Relaxed structures: R-3m KErTe2(10-14) on I-42d CuInS2(101)

3 cells of KErTe2(10-14) on 4 of CuInS2(101), with [12-3-1] along [010]; the film is strained by +4.9% and +2.0% in the plane and −1.1% along its normal. The learned potential PET-MAD placed the film on the substrate, for up to three pairs of terminations. DFT then relaxed up to 6 Å on each side of the interface, with the rest of the substrate held and the rest of the film rigid, and the same atoms of each slab alone.

The interface (40 Cu, 18 Er, 40 In, 18 K, 80 S and 36 Te atoms), relaxed in r2SCAN+rVV10:
232
Lattice="10.9942 0 0 5.4971 12.3887 0 0 0 56" pbc="T T F"
S 1.465 2.058 6.818
S 6.962 2.058 6.818
S 4.213 8.253 6.818
S 9.71 8.253 6.818
Cu 5.491 0.662 7.455
Cu 10.988 0.662 7.455
Cu 8.24 6.857 7.455
Cu 13.737 6.857 7.455
Cu 5.807 3.42 8.106
Cu 11.304 3.42 8.106
Cu 8.556 9.614 8.106
Cu 14.053 9.614 8.106
S 6.739 5.568 8.285
S 12.236 5.568 8.285
S 9.487 11.762 8.285
S 14.984 11.762 8.285
In 2.645 1.441 8.866
In 8.142 1.441 8.866
In 5.393 7.635 8.866
In 10.89 7.635 8.866
S 4.224 3.237 9.649
S 9.721 3.237 9.649
S 6.973 9.432 9.649
S 12.47 9.432 9.649
In 2.75 5.154 10.234
In 8.247 5.154 10.234
In 5.498 11.348 10.234
In 10.995 11.348 10.234
S 1.394 0.859 10.973
S 6.891 0.859 10.973
S 4.143 7.053 10.973
S 9.64 7.053 10.973
Cu 5.51 2.629 11.456
Cu 11.007 2.629 11.456
Cu 8.259 8.823 11.456
Cu 13.756 8.823 11.456
S 6.712 4.486 12.068
S 12.209 4.486 12.068
S 9.46 10.68 12.068
S 14.957 10.68 12.068
Cu 2.748 0.145 12.683
Cu 8.246 0.145 12.683
Cu 5.497 6.339 12.683
Cu 10.994 6.339 12.683
S 4.123 1.927 13.156
S 9.62 1.927 13.156
S 6.871 8.122 13.156
S 12.368 8.122 13.156
In 2.748 3.852 13.915
In 8.246 3.852 13.915
In 5.497 10.046 13.915
In 10.994 10.046 13.915
S 4.282 5.705 14.531
S 9.78 5.705 14.531
S 7.031 11.899 14.531
S 12.528 11.899 14.531
In 5.497 1.364 15.146
In 10.994 1.364 15.146
In 8.246 7.559 15.146
In 13.743 7.559 15.146
S 6.871 3.289 15.905
S 12.368 3.289 15.905
S 9.62 9.483 15.905
S 15.117 9.483 15.905
Cu 5.497 5.071 16.378
Cu 10.994 5.071 16.378
Cu 8.246 11.266 16.378
Cu 13.743 11.266 16.378
S 3.963 0.73 16.994
S 9.46 0.73 16.994
S 6.712 6.925 16.994
S 12.209 6.925 16.994
Cu 2.748 2.584 17.61
Cu 8.246 2.584 17.61
Cu 5.497 8.778 17.61
Cu 10.994 8.778 17.61
S 4.123 4.367 18.082
S 9.62 4.367 18.082
S 6.871 10.561 18.082
S 12.368 10.561 18.082
In 5.497 0.097 18.841
In 10.994 0.097 18.841
In 8.246 6.291 18.841
In 13.743 6.291 18.841
S 1.534 1.95 19.457
S 7.031 1.95 19.457
S 4.282 8.144 19.457
S 9.78 8.144 19.457
In 5.497 3.803 20.073
In 10.994 3.803 20.073
In 8.246 9.998 20.073
In 13.743 9.998 20.073
S 6.871 5.728 20.832
S 12.368 5.728 20.832
S 9.62 11.922 20.832
S 15.117 11.922 20.832
Cu 2.748 1.316 21.304
Cu 8.246 1.316 21.304
Cu 5.497 7.51 21.304
Cu 10.994 7.51 21.304
S 3.963 3.17 21.92
S 9.46 3.17 21.92
S 6.712 9.364 21.92
S 12.209 9.364 21.92
Cu 2.748 5.023 22.536
Cu 8.246 5.023 22.536
Cu 5.497 11.217 22.536
Cu 10.994 11.217 22.536
S 1.374 0.611 23.009
S 6.871 0.611 23.009
S 4.123 6.806 23.009
S 9.62 6.806 23.009
In 5.497 2.536 23.767
In 10.994 2.536 23.767
In 8.246 8.73 23.767
In 13.743 8.73 23.767
S 7.031 4.389 24.383
S 12.528 4.389 24.383
S 9.78 10.584 24.383
S 15.276 10.584 24.383
In 2.748 0.048 24.999
In 8.246 0.048 24.999
In 5.497 6.243 24.999
In 10.994 6.243 24.999
S 6.852 8.185 25.742
S 12.324 8.183 25.732
S 9.649 1.94 25.788
S 4.107 1.978 25.755
Cu 2.739 3.753 26.24
Cu 8.228 3.722 26.264
Cu 5.52 9.997 26.275
Cu 10.973 9.989 26.282
S 9.409 5.649 26.787
S 12.176 11.877 26.831
S 4.02 5.563 26.853
S 6.808 11.78 26.933
Cu 13.626 7.297 27.396
Cu 10.985 1.183 27.541
Cu 5.366 1.291 27.547
Cu 8.2 7.501 27.487
S 14.856 9.252 27.71
S 12.278 3.078 27.887
S 6.921 2.93 27.992
S 9.611 9.245 27.989
In 10.988 5.056 28.606
In 5.61 4.938 28.693
In 13.729 11.249 28.68
In 8.475 11.315 28.802
In 5.762 8.868 29.098
S 12.577 6.78 29.336
S 7.037 6.862 29.346
S 9.931 0.53 29.492
S 4.198 0.906 29.481
In 8.325 2.362 30.008
In 2.588 2.772 29.963
In 11.045 8.617 29.956
S 9.216 4.644 30.267
S 12.104 10.772 30.374
S 4.248 4.443 30.622
S 6.869 10.463 30.568
Te 12.139 3.012 32.409
K 2.955 6.589 32.417
Er 0.186 0.067 32.466
Te 10.277 7.665 32.535
Te 8.288 1.634 32.815
K 4.876 2.333 32.77
Er 9.322 4.655 32.876
Er 7.432 8.889 32.921
Te 4.451 9.734 33.021
Te 8.551 11.707 33.036
Te 6.594 5.89 33.065
K 11.947 10.83 33.207
Te 11.045 0.443 35.667
K 1.941 3.651 35.909
Te 9.43 4.58 35.905
Er 6.471 5.823 36.047
K 11.071 7.874 36.022
Te 7.494 8.76 35.952
Er 8.296 1.675 36.103
Er 4.606 9.909 36.051
Te 5.453 2.865 36.197
Te 3.577 6.953 36.183
K 9.117 12.019 36.218
Te 12.742 11.155 36.296
Te 8.347 1.665 39.118
Te 6.514 5.794 39.118
Te 4.682 9.924 39.118
K 0.852 0.816 39.267
Er 5.436 2.878 39.267
K 10.013 4.946 39.267
Er 3.603 7.007 39.267
K 8.181 9.075 39.267
Er 12.765 11.137 39.267
Te 2.522 4.096 39.417
Te 11.683 8.225 39.417
Te 9.851 12.355 39.417
Te 5.475 2.848 42.326
Te 3.642 6.977 42.326
Te 12.804 11.107 42.326
K 8.974 1.999 42.475
Er 2.564 4.061 42.475
K 7.142 6.129 42.475
Er 11.726 8.191 42.475
K 5.309 10.258 42.475
Er 9.893 12.32 42.475
Te 1.482 1.149 42.625
Te 10.644 5.279 42.625
Te 8.812 9.409 42.625
Te 2.552 4.079 45.594
Te 11.714 8.208 45.594
Te 9.882 12.338 45.594
Er 1.513 1.143 45.735
Te 9.58 2.312 45.728
K 6.045 3.184 45.74
Er 10.675 5.272 45.735
Te 7.748 6.441 45.728
K 4.212 7.313 45.74
Er 8.843 9.402 45.735
Te 5.915 10.571 45.728
K 13.374 11.443 45.74
Er 9.453 2.251 48.684
Er 7.62 6.381 48.684
Er 5.788 10.51 48.684
Te 1.374 1.076 48.829
Te 10.536 5.205 48.829
Te 8.704 9.335 48.829
K 4.973 0.225 49.05
K 3.141 4.354 49.05
K 12.302 8.484 49.05
Te 6.705 3.496 49.145
Te 4.872 7.625 49.145
Te 14.034 11.755 49.145

The strained slab of R-3m KErTe2(10-14) alone (18 Er, 18 K and 36 Te atoms), relaxed in r2SCAN+rVV10:
72
Lattice="10.9942 0 0 5.4971 12.3887 0 0 0 30.24" pbc="T T F"
K 4.804 2.553 6.94
Te 12.188 3.393 6.88
K 2.971 6.681 6.941
Te 10.355 7.523 6.879
K 12.128 10.813 6.942
Te 8.523 11.652 6.878
Te 8.408 1.71 7.213
Te 6.576 5.839 7.213
Te 4.743 9.969 7.213
Er 0.302 0.524 7.37
Er 9.464 4.654 7.371
Er 7.631 8.783 7.37
Te 11.16 0.459 10.288
Er 8.258 1.64 10.286
K 1.901 3.733 10.262
Te 9.328 4.589 10.288
Er 6.426 5.769 10.286
K 11.065 7.864 10.26
Te 7.495 8.719 10.288
Er 4.593 9.899 10.286
K 9.229 11.992 10.261
Te 5.41 2.846 10.425
Te 3.578 6.976 10.425
Te 12.739 11.106 10.425
Te 8.3 1.643 13.371
Te 6.468 5.772 13.371
Te 4.635 9.902 13.371
K 0.805 0.794 13.52
Er 5.389 2.856 13.52
K 9.967 4.924 13.52
Er 3.557 6.986 13.52
K 8.134 9.053 13.52
Er 12.718 11.115 13.52
Te 2.475 4.074 13.67
Te 11.637 8.204 13.67
Te 9.805 12.333 13.67
Te 5.428 2.826 16.579
Te 3.596 6.955 16.579
Te 12.758 11.085 16.579
K 8.927 1.978 16.728
Er 2.517 4.039 16.728
K 7.095 6.107 16.728
Er 11.679 8.169 16.728
K 5.263 10.237 16.728
Er 9.847 12.298 16.728
Te 1.436 1.128 16.878
Te 10.597 5.257 16.878
Te 8.765 9.387 16.878
Te 2.506 4.057 19.847
Te 11.667 8.187 19.847
Te 9.835 12.316 19.847
Er 1.467 1.121 19.988
Te 9.533 2.29 19.981
K 5.998 3.162 19.993
Er 10.629 5.25 19.988
Te 7.701 6.42 19.981
K 4.166 7.291 19.993
Er 8.796 9.38 19.988
Te 5.869 10.549 19.981
K 13.327 11.421 19.993
Er 9.406 2.229 22.937
Er 7.574 6.359 22.937
Er 5.742 10.489 22.937
Te 1.328 1.054 23.082
Te 10.489 5.183 23.082
Te 8.657 9.313 23.082
K 4.926 0.203 23.303
K 3.094 4.332 23.303
K 12.256 8.462 23.303
Te 6.658 3.474 23.398
Te 4.826 7.604 23.398
Te 13.988 11.733 23.398

The interface (40 Cu, 18 Er, 40 In, 18 K, 80 S and 36 Te atoms), relaxed in r2SCAN+rVV10:
232
Lattice="10.9942 0 0 5.4971 12.3887 0 0 0 56" pbc="T T F"
S 6.85 5.666 6.797
S 12.347 5.666 6.797
S 9.599 11.86 6.797
S 15.096 11.86 6.797
S 4.359 3.288 7.998
S 9.856 3.288 7.998
S 7.108 9.483 7.998
S 12.605 9.483 7.998
In 3.139 1.217 8.082
In 8.636 1.217 8.082
In 5.887 7.411 8.082
In 11.384 7.411 8.082
In 2.766 5.019 8.662
In 8.263 5.019 8.662
In 5.514 11.214 8.662
In 11.012 11.214 8.662
S 1.265 0.827 9.579
S 6.763 0.827 9.579
S 4.014 7.021 9.579
S 9.511 7.021 9.579
Cu 5.394 2.672 9.937
Cu 10.892 2.672 9.937
Cu 8.143 8.867 9.937
Cu 13.64 8.867 9.937
S 6.734 4.461 10.581
S 12.231 4.461 10.581
S 9.482 10.655 10.581
S 14.98 10.655 10.581
Cu 2.767 0.115 11.184
Cu 8.264 0.115 11.184
Cu 5.515 6.309 11.184
Cu 11.012 6.309 11.184
S 4.109 1.922 11.693
S 9.606 1.922 11.693
S 6.858 8.117 11.693
S 12.355 8.117 11.693
In 2.748 3.852 12.441
In 8.246 3.852 12.441
In 5.497 10.046 12.441
In 10.994 10.046 12.441
S 4.282 5.705 13.057
S 9.78 5.705 13.057
S 7.031 11.899 13.057
S 12.528 11.899 13.057
In 5.497 1.364 13.673
In 10.994 1.364 13.673
In 8.246 7.559 13.673
In 13.743 7.559 13.673
S 6.871 3.289 14.431
S 12.368 3.289 14.431
S 9.62 9.483 14.431
S 15.117 9.483 14.431
Cu 5.497 5.071 14.904
Cu 10.994 5.071 14.904
Cu 8.246 11.266 14.904
Cu 13.743 11.266 14.904
S 3.963 0.73 15.52
S 9.46 0.73 15.52
S 6.712 6.925 15.52
S 12.209 6.925 15.52
Cu 2.748 2.584 16.136
Cu 8.246 2.584 16.136
Cu 5.497 8.778 16.136
Cu 10.994 8.778 16.136
S 4.123 4.367 16.609
S 9.62 4.367 16.609
S 6.871 10.561 16.609
S 12.368 10.561 16.609
In 5.497 0.097 17.367
In 10.994 0.097 17.367
In 8.246 6.291 17.367
In 13.743 6.291 17.367
S 1.534 1.95 17.983
S 7.031 1.95 17.983
S 4.282 8.144 17.983
S 9.78 8.144 17.983
In 5.497 3.803 18.599
In 10.994 3.803 18.599
In 8.246 9.998 18.599
In 13.743 9.998 18.599
S 6.871 5.728 19.358
S 12.368 5.728 19.358
S 9.62 11.922 19.358
S 15.117 11.922 19.358
Cu 2.748 1.316 19.831
Cu 8.246 1.316 19.831
Cu 5.497 7.51 19.831
Cu 10.994 7.51 19.831
S 3.963 3.17 20.446
S 9.46 3.17 20.446
S 6.712 9.364 20.446
S 12.209 9.364 20.446
Cu 2.748 5.023 21.062
Cu 8.246 5.023 21.062
Cu 5.497 11.217 21.062
Cu 10.994 11.217 21.062
S 1.374 0.611 21.535
S 6.871 0.611 21.535
S 4.123 6.806 21.535
S 9.62 6.806 21.535
In 5.497 2.536 22.294
In 10.994 2.536 22.294
In 8.246 8.73 22.294
In 13.743 8.73 22.294
S 7.031 4.389 22.91
S 12.528 4.389 22.91
S 9.78 10.584 22.91
S 15.276 10.584 22.91
In 2.748 0.048 23.525
In 8.246 0.048 23.525
In 5.497 6.243 23.525
In 10.994 6.243 23.525
S 4.123 1.972 24.284
S 9.62 1.972 24.284
S 6.871 8.167 24.284
S 12.368 8.167 24.284
Cu 2.748 3.755 24.757
Cu 8.246 3.755 24.757
Cu 5.497 9.95 24.757
Cu 10.994 9.95 24.757
S 3.963 5.609 25.373
S 9.46 5.609 25.373
S 6.712 11.803 25.373
S 12.209 11.803 25.373
Cu 5.468 1.248 26.027
Cu 11.037 1.291 25.952
Cu 8.241 7.455 25.987
Cu 13.774 7.483 25.959
S 9.604 9.25 26.433
S 6.859 3.046 26.451
S 1.377 3.075 26.472
S 4.131 9.267 26.455
In 5.495 4.967 27.223
In 10.964 4.959 27.25
In 8.255 11.17 27.231
In 13.735 11.172 27.214
S 9.764 0.662 27.753
S 12.523 6.811 27.763
S 7.012 6.855 27.837
S 4.246 0.638 27.891
In 8.235 2.496 28.442
In 11.083 8.736 28.369
In 2.649 2.442 28.529
In 5.465 8.7 28.483
Cu 0.377 0.193 29.191
S 4.111 4.38 29.224
Cu 3.124 6.386 29.24
S 12.274 10.745 29.162
S 9.523 4.484 29.293
S 6.891 10.6 29.273
Cu 8.591 6.52 29.377
Cu 5.249 0.038 29.906
S 6.829 1.632 30.226
S 4.04 8.079 30.318
S 9.746 8.178 30.302
S 1.215 1.845 30.407
Cu 5.533 3.386 30.618
Cu 13.571 9.68 30.603
Cu 10.483 3.202 30.814
Cu 8.318 9.851 30.892
Te 9.459 11.954 32.134
K 5.68 11.46 32.457
Er 6.655 1.106 32.786
Te 7.46 8.122 32.841
Er 10.432 9.066 32.82
K 2.313 3.175 32.871
Te 9.51 2.324 33.017
Te 5.703 4.072 33.014
Te 11.474 6.185 33.038
Te 13.23 10.527 32.996
Er 8.554 5.272 33.096
K 3.995 7.143 33.059
K 3.224 0.08 35.894
Te 6.751 1.001 35.892
Te 10.442 9.256 35.892
Te 8.598 5.16 36.031
Er 9.634 2.197 36.098
Er 11.491 6.332 36.088
K 6.871 8.46 36.126
Er 13.293 10.468 36.073
Te 1.512 3.371 36.239
K 5.032 4.248 36.22
Te 16.164 11.679 36.177
Te 14.335 7.539 36.28
Te 9.588 2.205 39.142
Te 11.42 6.334 39.142
Te 13.253 10.464 39.142
K 6.089 1.356 39.291
Er 12.499 3.418 39.292
K 7.921 5.486 39.291
Er 14.331 7.548 39.292
K 9.754 9.616 39.291
Er 16.164 11.677 39.292
Te 2.586 0.506 39.442
Te 4.419 4.636 39.442
Te 6.251 8.766 39.442
Te 12.46 3.388 42.35
Te 14.292 7.518 42.35
Te 16.124 11.647 42.35
Er 2.544 0.472 42.5
K 8.961 2.54 42.5
Er 4.377 4.601 42.5
K 10.793 6.669 42.5
Er 6.209 8.731 42.5
K 12.626 10.799 42.5
Te 5.458 1.69 42.65
Te 7.291 5.819 42.65
Te 9.123 9.949 42.65
Te 2.556 0.489 45.618
Te 4.388 4.619 45.618
Te 6.221 8.749 45.618
Er 5.427 1.683 45.759
Te 8.355 2.852 45.752
K 11.89 3.724 45.765
Er 7.259 5.812 45.759
Te 10.187 6.982 45.752
K 13.722 7.854 45.765
Er 9.092 9.942 45.759
Te 12.019 11.111 45.752
K 15.555 11.983 45.765
Er 8.482 2.792 48.709
Er 10.314 6.921 48.709
Er 12.146 11.051 48.709
Te 5.566 1.616 48.854
Te 7.399 5.746 48.854
Te 9.231 9.875 48.854
K 1.968 0.765 49.075
K 3.8 4.894 49.075
K 5.632 9.024 49.075
Te 11.23 4.036 49.169
Te 13.062 8.166 49.169
Te 14.895 12.295 49.169
